Relaxed surfaces of NbSc2Ni9 (P63/mmc)

Miller indices refer to the conventional cell with roughly a = 5.2 Å, c = 12.7 Å. A slab's termination, or an adsorbate's site, needn't be the most stable one. Unless it was free, the lattice is the bulk crystal's, which may come from another functional.

A (0001) slab (2 Nb, 18 Ni and 4 Sc atoms), relaxed in RPBE:
24
Lattice="5.2905 0 0 -2.6453 4.5817 0 0 0 25.585" pbc="T T F"
Sc 0 3.054 7.416
Ni 1.297 0.749 7.51
Ni 3.993 0.749 7.51
Ni 2.645 3.084 7.51
Nb 0 0 9.542
Ni 2.645 0.088 9.587
Ni 1.399 2.247 9.587
Ni 3.892 2.247 9.587
Ni 1.296 0.748 11.707
Ni 3.994 0.748 11.707
Sc 0 3.054 11.67
Ni 2.645 3.085 11.707
Ni 0 1.497 13.878
Sc 2.645 1.527 13.915
Ni -1.349 3.833 13.878
Ni 1.349 3.833 13.878
Nb 0 0 16.043
Ni -1.246 2.335 15.998
Ni 1.246 2.335 15.998
Ni 0 4.494 15.998
Ni 0 1.498 18.075
Ni -1.348 3.833 18.075
Ni 1.348 3.833 18.075
Sc 2.645 1.527 18.169

A (0001) slab with H added as an adsorbate (1 H, 6 Nb, 54 Ni and 12 Sc atoms), relaxed in RPBE with the first 36 atoms held:
73
Lattice="0 9.1634 0 -7.9358 4.5817 0 0 0 25.585" pbc="T T F"
Sc -5.291 3.054 6.166
Sc 0 3.054 6.166
Sc -2.645 7.636 6.166
Ni -1.297 0.749 6.26
Ni -2.645 3.084 6.26
Ni -6.638 5.331 6.26
Ni -3.943 5.331 6.26
Ni -1.348 5.331 6.26
Ni -5.291 7.665 6.26
Ni 0 7.665 6.26
Ni -6.588 9.913 6.26
Ni -3.993 9.913 6.26
Nb 0 0 8.292
Ni -3.892 2.247 8.337
Ni -1.399 2.247 8.337
Nb -2.645 4.582 8.292
Ni -5.291 4.67 8.337
Ni 0 4.67 8.337
Ni -6.537 6.829 8.337
Ni -4.044 6.829 8.337
Ni -1.246 6.829 8.337
Nb -5.291 9.163 8.292
Ni -2.645 9.252 8.337
Ni -6.689 11.41 8.337
Sc -5.291 3.054 10.42
Sc 0 3.054 10.42
Sc -2.645 7.636 10.42
Ni -1.296 0.748 10.457
Ni -2.645 3.085 10.457
Ni -6.64 5.33 10.457
Ni -3.941 5.33 10.457
Ni -1.349 5.33 10.457
Ni -5.291 7.667 10.457
Ni 0 7.667 10.457
Ni -6.587 9.912 10.457
Ni -3.994 9.912 10.457
Ni -3.941 3.832 12.63
Ni -1.348 3.834 12.63
Ni -7.935 6.079 12.63
Ni -2.647 6.079 12.63
Ni -6.591 8.413 12.626
Ni -3.99 8.413 12.626
Ni -1.297 8.416 12.63
Ni -5.291 10.665 12.626
Ni -6.64 12.995 12.63
Sc -2.645 1.527 12.665
Sc -5.291 6.109 12.665
Sc 0 6.109 12.665
Nb -5.291 9.163 14.744
Nb 0 0 14.793
Ni -1.244 2.336 14.751
Ni -5.291 4.491 14.751
Nb -2.645 4.582 14.793
Ni -6.685 6.92 14.758
Ni -3.896 6.92 14.758
Ni -1.402 6.918 14.751
Ni -7.931 9.077 14.758
Ni -2.65 9.077 14.758
Ni -6.536 11.493 14.758
Ni -4.045 11.493 14.758
Ni -3.939 3.825 16.827
Ni -1.343 3.84 16.827
Ni -7.927 6.08 16.827
Ni -2.654 6.08 16.827
Ni -6.576 8.421 16.831
Ni -4.005 8.421 16.831
Ni -1.302 8.422 16.827
Ni -5.291 10.648 16.831
Ni -6.642 12.988 16.827
Sc -2.624 1.54 16.916
Sc -5.291 6.084 16.916
Sc -0.021 6.121 16.916
H -5.291 9.163 17.754

A (0001) slab with H added as an adsorbate (1 H, 6 Nb, 54 Ni and 12 Sc atoms), relaxed in RPBE with the first 36 atoms held:
73
Lattice="0 9.1634 0 -7.9358 4.5817 0 0 0 25.585" pbc="T T F"
Sc -5.291 3.054 6.166
Sc 0 3.054 6.166
Sc -2.645 7.636 6.166
Ni -1.297 0.749 6.26
Ni -2.645 3.084 6.26
Ni -6.638 5.331 6.26
Ni -3.943 5.331 6.26
Ni -1.348 5.331 6.26
Ni -5.291 7.665 6.26
Ni 0 7.665 6.26
Ni -6.588 9.913 6.26
Ni -3.993 9.913 6.26
Nb 0 0 8.292
Ni -3.892 2.247 8.337
Ni -1.399 2.247 8.337
Nb -2.645 4.582 8.292
Ni -5.291 4.67 8.337
Ni 0 4.67 8.337
Ni -6.537 6.829 8.337
Ni -4.044 6.829 8.337
Ni -1.246 6.829 8.337
Nb -5.291 9.163 8.292
Ni -2.645 9.252 8.337
Ni -6.689 11.41 8.337
Sc -5.291 3.054 10.42
Sc 0 3.054 10.42
Sc -2.645 7.636 10.42
Ni -1.296 0.748 10.457
Ni -2.645 3.085 10.457
Ni -6.64 5.33 10.457
Ni -3.941 5.33 10.457
Ni -1.349 5.33 10.457
Ni -5.291 7.667 10.457
Ni 0 7.667 10.457
Ni -6.587 9.912 10.457
Ni -3.994 9.912 10.457
Ni -0.001 1.5 12.629
Ni -3.943 3.833 12.628
Ni -1.348 3.828 12.632
Ni -2.643 6.078 12.628
Ni -6.588 8.414 12.628
Ni -3.994 8.417 12.628
Ni -1.299 8.414 12.627
Ni -5.295 10.664 12.632
Ni -6.637 12.994 12.629
Sc -2.645 1.529 12.665
Sc -5.291 6.109 12.661
Sc -7.934 10.69 12.665
Ni -1.401 6.911 14.747
Ni -2.651 9.077 14.747
Ni -4.048 2.338 14.752
Ni -1.236 2.324 14.773
Ni -5.292 4.501 14.751
Nb -2.644 4.578 14.789
Ni -6.684 6.912 14.751
Ni -3.895 6.915 14.75
Ni -7.935 9.071 14.752
Nb -5.294 9.166 14.789
Nb -0.002 9.162 14.762
Ni -6.541 11.513 14.773
Ni -0.003 1.493 16.839
Ni -3.937 3.838 16.821
Ni -1.35 3.823 16.826
Ni -2.642 6.072 16.826
Ni -6.581 8.417 16.821
Ni -3.998 8.421 16.826
Ni -1.327 8.397 16.789
Ni -5.3 10.665 16.826
Ni -6.644 12.996 16.839
Sc -5.28 6.115 16.922
Sc -0.006 6.087 16.922
Sc -2.667 10.696 16.922
H -7.096 5.067 17.869

A (0001) slab with H added as an adsorbate (1 H, 6 Nb, 54 Ni and 12 Sc atoms), relaxed in RPBE with the first 36 atoms held:
73
Lattice="0 9.1634 0 -7.9358 4.5817 0 0 0 25.585" pbc="T T F"
Sc -5.291 3.054 6.166
Sc 0 3.054 6.166
Sc -2.645 7.636 6.166
Ni -1.297 0.749 6.26
Ni -2.645 3.084 6.26
Ni -6.638 5.331 6.26
Ni -3.943 5.331 6.26
Ni -1.348 5.331 6.26
Ni -5.291 7.665 6.26
Ni 0 7.665 6.26
Ni -6.588 9.913 6.26
Ni -3.993 9.913 6.26
Nb 0 0 8.292
Ni -3.892 2.247 8.337
Ni -1.399 2.247 8.337
Nb -2.645 4.582 8.292
Ni -5.291 4.67 8.337
Ni 0 4.67 8.337
Ni -6.537 6.829 8.337
Ni -4.044 6.829 8.337
Ni -1.246 6.829 8.337
Nb -5.291 9.163 8.292
Ni -2.645 9.252 8.337
Ni -6.689 11.41 8.337
Sc -5.291 3.054 10.42
Sc 0 3.054 10.42
Sc -2.645 7.636 10.42
Ni -1.296 0.748 10.457
Ni -2.645 3.085 10.457
Ni -6.64 5.33 10.457
Ni -3.941 5.33 10.457
Ni -1.349 5.33 10.457
Ni -5.291 7.667 10.457
Ni 0 7.667 10.457
Ni -6.587 9.912 10.457
Ni -3.994 9.912 10.457
Ni -0.001 1.5 12.625
Ni -6.638 3.833 12.63
Ni -3.943 3.833 12.63
Ni -1.346 3.833 12.625
Ni -2.644 6.082 12.625
Ni -6.589 8.413 12.625
Ni -3.992 8.413 12.625
Ni -1.299 8.414 12.625
Ni -5.291 10.662 12.63
Sc -2.648 1.529 12.663
Sc -5.291 6.105 12.663
Sc -7.933 10.693 12.663
Ni -1.247 2.334 14.748
Ni -0.001 4.494 14.748
Ni -6.688 6.917 14.748
Ni -3.893 6.917 14.748
Ni -1.399 6.915 14.748
Ni -2.644 9.076 14.748
Nb 0 0 14.78
Ni -4.041 2.333 14.753
Ni -5.291 4.497 14.753
Nb -2.646 4.581 14.78
Nb -5.291 9.164 14.78
Ni -6.54 11.496 14.753
Ni -1.359 3.831 16.81
Ni -7.929 6.071 16.81
Ni -2.652 6.071 16.81
Ni -6.584 8.425 16.81
Ni -3.997 8.425 16.81
Ni -1.286 8.413 16.81
Sc -2.644 1.527 16.928
Ni -6.638 3.833 16.889
Ni -3.943 3.833 16.889
Sc -5.291 6.11 16.928
Sc -0.001 6.108 16.928
Ni -5.291 10.662 16.889
H -5.291 3.054 17.644

A (0001) slab with CO added as an adsorbate (1 C, 6 Nb, 54 Ni, 1 O and 12 Sc atoms), relaxed in RPBE with the first 36 atoms held:
74
Lattice="0 9.1634 0 -7.9358 4.5817 0 0 0 25.585" pbc="T T F"
Sc -5.291 3.054 6.166
Sc 0 3.054 6.166
Sc -2.645 7.636 6.166
Ni -1.297 0.749 6.26
Ni -2.645 3.084 6.26
Ni -6.638 5.331 6.26
Ni -3.943 5.331 6.26
Ni -1.348 5.331 6.26
Ni -5.291 7.665 6.26
Ni 0 7.665 6.26
Ni -6.588 9.913 6.26
Ni -3.993 9.913 6.26
Nb 0 0 8.292
Ni -3.892 2.247 8.337
Ni -1.399 2.247 8.337
Nb -2.645 4.582 8.292
Ni -5.291 4.67 8.337
Ni 0 4.67 8.337
Ni -6.537 6.829 8.337
Ni -4.044 6.829 8.337
Ni -1.246 6.829 8.337
Nb -5.291 9.163 8.292
Ni -2.645 9.252 8.337
Ni -6.689 11.41 8.337
Sc -5.291 3.054 10.42
Sc 0 3.054 10.42
Sc -2.645 7.636 10.42
Ni -1.296 0.748 10.457
Ni -2.645 3.085 10.457
Ni -6.64 5.33 10.457
Ni -3.941 5.33 10.457
Ni -1.349 5.33 10.457
Ni -5.291 7.667 10.457
Ni 0 7.667 10.457
Ni -6.587 9.912 10.457
Ni -3.994 9.912 10.457
Ni 0 1.506 12.625
Ni -6.632 3.829 12.625
Ni -3.945 3.835 12.634
Ni -1.349 3.829 12.634
Ni -2.642 6.081 12.634
Ni -6.587 8.411 12.634
Ni -3.991 8.417 12.634
Ni -1.304 8.41 12.625
Ni -5.294 10.662 12.634
Sc -2.648 1.529 12.665
Sc -5.287 6.111 12.665
Sc 0 6.105 12.665
Nb 0 0 14.707
Ni -4.055 2.341 14.76
Ni -1.251 2.318 14.768
Ni -5.303 4.506 14.768
Ni 0 4.481 14.76
Nb -2.645 4.582 14.786
Ni -6.685 6.899 14.768
Ni -3.88 6.923 14.76
Ni -1.382 6.921 14.768
Ni -2.633 9.088 14.768
Nb -5.291 9.163 14.786
Ni -6.554 11.503 14.768
Ni 0 1.491 16.839
Ni -6.644 3.836 16.839
Ni -1.365 3.819 16.83
Ni -3.946 3.855 16.83
Ni -2.625 6.072 16.83
Ni -6.571 8.401 16.83
Ni -3.99 8.436 16.83
Ni -1.292 8.418 16.839
Ni -5.311 10.653 16.83
Sc -2.697 1.557 16.934
Sc 0 6.049 16.934
Sc -5.239 6.139 16.934
C 0 0 18.116
O 0 0 19.323

A (0001) slab with CO added as an adsorbate (1 C, 6 Nb, 54 Ni, 1 O and 12 Sc atoms), relaxed in RPBE with the first 36 atoms held:
74
Lattice="0 9.1634 0 -7.9358 4.5817 0 0 0 25.585" pbc="T T F"
Sc -5.291 3.054 6.166
Sc 0 3.054 6.166
Sc -2.645 7.636 6.166
Ni -1.297 0.749 6.26
Ni -2.645 3.084 6.26
Ni -6.638 5.331 6.26
Ni -3.943 5.331 6.26
Ni -1.348 5.331 6.26
Ni -5.291 7.665 6.26
Ni 0 7.665 6.26
Ni -6.588 9.913 6.26
Ni -3.993 9.913 6.26
Nb 0 0 8.292
Ni -3.892 2.247 8.337
Ni -1.399 2.247 8.337
Nb -2.645 4.582 8.292
Ni -5.291 4.67 8.337
Ni 0 4.67 8.337
Ni -6.537 6.829 8.337
Ni -4.044 6.829 8.337
Ni -1.246 6.829 8.337
Nb -5.291 9.163 8.292
Ni -2.645 9.252 8.337
Ni -6.689 11.41 8.337
Sc -5.291 3.054 10.42
Sc 0 3.054 10.42
Sc -2.645 7.636 10.42
Ni -1.296 0.748 10.457
Ni -2.645 3.085 10.457
Ni -6.64 5.33 10.457
Ni -3.941 5.33 10.457
Ni -1.349 5.33 10.457
Ni -5.291 7.667 10.457
Ni 0 7.667 10.457
Ni -6.587 9.912 10.457
Ni -3.994 9.912 10.457
Ni 0 1.501 12.628
Ni -6.636 3.831 12.635
Ni -3.946 3.831 12.635
Ni -1.346 3.832 12.628
Ni -2.646 6.083 12.628
Ni -6.59 8.414 12.628
Ni -3.991 8.414 12.628
Ni -1.3 8.414 12.628
Ni -5.291 10.665 12.635
Sc -2.649 1.53 12.665
Sc -5.291 6.106 12.665
Sc -7.933 10.693 12.665
Nb 0 0 14.768
Ni -4.037 2.331 14.768
Ni -1.246 2.331 14.754
Ni -5.291 4.503 14.768
Ni -0.005 4.496 14.754
Nb -2.646 4.582 14.768
Ni -6.686 6.92 14.754
Ni -3.896 6.921 14.754
Ni -1.4 6.913 14.754
Ni -2.641 9.078 14.754
Nb -5.291 9.165 14.769
Ni -6.545 11.494 14.768
Ni -1.379 3.828 16.805
Ni -7.916 6.057 16.805
Ni -2.666 6.057 16.805
Ni -6.578 8.445 16.805
Ni -4.004 8.445 16.805
Ni -1.267 8.409 16.805
Sc -2.629 1.518 16.941
Ni -6.585 3.803 16.938
Ni -3.998 3.803 16.939
Sc -5.291 6.129 16.941
Sc -0.017 6.1 16.941
Ni -5.291 10.726 16.94
C -5.292 3.057 18.258
O -5.293 3.058 19.458

A (0001) slab with CO added as an adsorbate (1 C, 6 Nb, 54 Ni, 1 O and 12 Sc atoms), relaxed in RPBE with the first 36 atoms held:
74
Lattice="0 9.1634 0 -7.9358 4.5817 0 0 0 25.585" pbc="T T F"
Sc -5.291 3.054 6.166
Sc 0 3.054 6.166
Sc -2.645 7.636 6.166
Ni -1.297 0.749 6.26
Ni -2.645 3.084 6.26
Ni -6.638 5.331 6.26
Ni -3.943 5.331 6.26
Ni -1.348 5.331 6.26
Ni -5.291 7.665 6.26
Ni 0 7.665 6.26
Ni -6.588 9.913 6.26
Ni -3.993 9.913 6.26
Nb 0 0 8.292
Ni -3.892 2.247 8.337
Ni -1.399 2.247 8.337
Nb -2.645 4.582 8.292
Ni -5.291 4.67 8.337
Ni 0 4.67 8.337
Ni -6.537 6.829 8.337
Ni -4.044 6.829 8.337
Ni -1.246 6.829 8.337
Nb -5.291 9.163 8.292
Ni -2.645 9.252 8.337
Ni -6.689 11.41 8.337
Sc -5.291 3.054 10.42
Sc 0 3.054 10.42
Sc -2.645 7.636 10.42
Ni -1.296 0.748 10.457
Ni -2.645 3.085 10.457
Ni -6.64 5.33 10.457
Ni -3.941 5.33 10.457
Ni -1.349 5.33 10.457
Ni -5.291 7.667 10.457
Ni 0 7.667 10.457
Ni -6.587 9.912 10.457
Ni -3.994 9.912 10.457
Ni 0 1.501 12.63
Ni -6.634 3.832 12.625
Ni -3.946 3.836 12.63
Ni -1.348 3.826 12.636
Ni -2.642 6.083 12.631
Ni -6.587 8.408 12.636
Ni -3.99 8.418 12.63
Ni -1.302 8.413 12.625
Ni -5.293 10.664 12.631
Sc -2.643 1.531 12.66
Sc -5.292 6.113 12.66
Sc 0 6.102 12.665
Ni -4.032 2.34 14.75
Ni -1.238 2.307 14.787
Ni -5.284 4.509 14.751
Ni 0 4.478 14.757
Nb -2.638 4.583 14.787
Ni -6.698 6.889 14.787
Ni -3.903 6.922 14.75
Ni -1.408 6.923 14.751
Ni -2.652 9.09 14.751
Nb -5.297 9.165 14.787
Nb 0 9.16 14.754
Ni -6.528 11.505 14.751
Ni -6.626 3.834 16.784
Ni -3.954 3.857 16.823
Ni -1.37 3.867 16.826
Ni -2.64 6.099 16.819
Ni -6.566 8.449 16.826
Ni -3.981 8.439 16.823
Ni -1.309 8.416 16.784
Ni -5.296 10.681 16.819
Sc -2.667 1.561 16.932
Sc -5.268 6.143 16.932
Sc 0 6.102 16.914
Ni 0 1.627 16.961
C -7.935 6.355 18.705
O -7.934 6.411 19.872
